Relaxed structures from a DFT study of these cases:
- an inhibitor layer of butyl(dimethylamino)dimethylsilane (bound by SiMe2(nBu)(NMe2) + H* → SiC6H15* + C2H7N) on amorphous HfO2 with 6.7 OH per nm²
- a full inhibitor layer of butyl(dimethylamino)dimethylsilane (bound by SiMe2(nBu)(NMe2) + H* → SiC6H15* + C2H7N) on amorphous HfO2 with 6.7 OH per nm²

They can include metastable forms and reference structures, such as a clean host or a free molecule. Learned potentials proposed many of the starting structures, and made any amorphous part.

A slab (C12H42Hf28O63Si2), relaxed in r2SCAN+rVV10 with the first 49 atoms held:
147
Lattice="11.0452 0 0 -0.3012 10.8186 0 0 0 32.5" pbc="T T F"
H 3.936 6.808 6
O 4.147 7.473 6.655
H 0.503 1.544 7.021
H 2.618 3.776 7.005
O 1.034 0.885 7.479
O 1.971 3.436 7.627
H 6.892 8.544 7.691
O 1.544 9.102 7.869
O 9.528 8.735 8.066
Hf 3.057 7.979 8.209
H 4.377 10.627 8.22
O 2.018 6.307 8.3
O 4.565 9.685 8.312
O 6.901 8.257 8.61
Hf -0.088 9.996 8.559
O 10.165 4.413 8.75
Hf 2.333 1.742 8.914
O 4.261 1.958 8.916
Hf 1.026 4.792 8.981
H 6.879 6.044 8.958
O 9.872 0.572 9.287
O 6.962 5.309 9.578
O 7.571 2.533 9.751
Hf 8.725 8.243 9.782
O 1.72 0.124 9.932
Hf 5.617 9.168 10.042
O 1.548 3.061 10.13
Hf 8.717 4.309 10.109
O 3.958 7.954 10.117
Hf 5.618 2.347 10.356
O 9.403 6.454 10.389
O 10.53 9.066 10.431
O 5.564 0.263 10.567
Hf 8.797 1.012 10.78
O 7.66 9.826 10.836
O 0.983 5.385 10.872
O 5.046 4.194 10.951
O 6.887 7.56 10.973
O 9.74 2.813 11.216
Hf 6.206 5.764 11.69
O 1.466 8.172 11.661
Hf 0.733 10.249 11.7
Hf -0.152 6.857 11.828
Hf 0.517 3.438 11.92
O 7.726 4.499 11.956
O 4.279 2.079 12.061
O 6.846 1.814 12.203
Hf 3.387 7.977 12.179
O 5.192 9.052 12.168
O 9.961 0.164 12.261
O 0.982 1.479 12.336
O 4.171 6.115 12.329
Hf 5.151 0.297 12.64
O 10.29 5.036 12.591
O 2.793 10.186 12.551
Hf 4.03 3.997 12.783
O 9.409 8.097 12.799
Hf 7.378 8.685 12.753
O 2.082 3.898 13.148
O 6.75 6.881 13.467
O 6.696 10.452 13.494
Hf 7.47 3.13 13.601
O 5.783 4.276 13.605
O 0.456 9.902 13.729
O 0.406 6.861 13.903
Hf 10.785 1.064 13.98
O -0.068 3.15 14.217
O 3.023 8.121 14.243
O 8.858 1.735 14.261
O 4.432 0.102 14.545
Hf 10.24 5.141 14.573
Hf 10.161 8.598 14.742
O 8.287 4.706 14.825
Hf 2.24 10.097 14.778
H 5.73 5.003 14.878
O 7.927 8.748 14.863
O 6.537 1.849 15.039
O 3.206 5.209 14.998
Hf 7.909 0.144 15.144
O 1.573 1.22 15.053
Hf 1.869 3.327 15.137
O 3.892 2.845 15.176
Hf 1.941 6.792 15.344
Hf 7.476 6.667 15.399
O 9.626 10.517 15.376
O 9.513 6.83 15.6
O 0.759 5.036 15.813
O 5.822 5.443 15.797
O 0.996 8.624 15.861
Hf 4.895 1.351 16.057
O 6.216 10.73 16.702
Hf 4.202 4.705 16.805
O 3.065 10.801 16.808
H 8.051 2.377 16.933
O 2.966 6.477 17.148
H 6.079 9.843 17.059
O 2.402 3.555 17.212
O 7.113 7.387 17.227
H 0.299 0.11 17.389
O 5.151 2.871 17.48
H 10.088 3.725 17.481
H 7.792 4.72 17.537
H 9.312 1.353 17.688
H 1.725 4.083 17.652
C 8.621 2.188 17.849
H 9.823 8.944 17.824
H 0.889 1.68 17.953
H 2.919 6.921 17.998
H 9.922 6.11 18.072
C 0.869 0.611 18.173
H 5.638 3.038 18.291
C 9.355 3.458 18.255
Si 2.302 10.774 18.295
C 8.396 4.629 18.449
H 1.593 8.411 18.362
H 8.474 9.913 18.431
H 7.905 1.879 18.616
O 4.896 5.242 18.586
Si 7.976 7.473 18.617
C 9.055 8.999 18.601
C 9.086 5.96 18.769
H 5.098 6.139 18.856
H 3.282 8.594 18.945
H 5.566 0.363 19.004
C 2.274 9.023 18.957
H 0.341 0.467 19.12
H 3.586 2.031 19.192
H 9.932 3.289 19.172
H 7.674 4.384 19.238
C 3.55 0.993 19.537
H 9.579 9.121 19.553
H 9.529 5.923 19.772
C 4.95 0.493 19.904
H 6.014 8.319 19.895
H 1.927 9.016 19.993
C 6.815 7.596 20.084
H 6.362 6.637 20.348
H 2.928 1.007 20.443
H 5.862 2.384 20.401
H 4.574 10.314 20.354
H 7.67 0.577 20.459
C 5.702 1.404 20.87
H 7.359 7.947 20.965
C 7.033 0.811 21.316
H 5.07 1.599 21.743
H 6.574 10.698 21.865
H 7.584 1.493 21.965
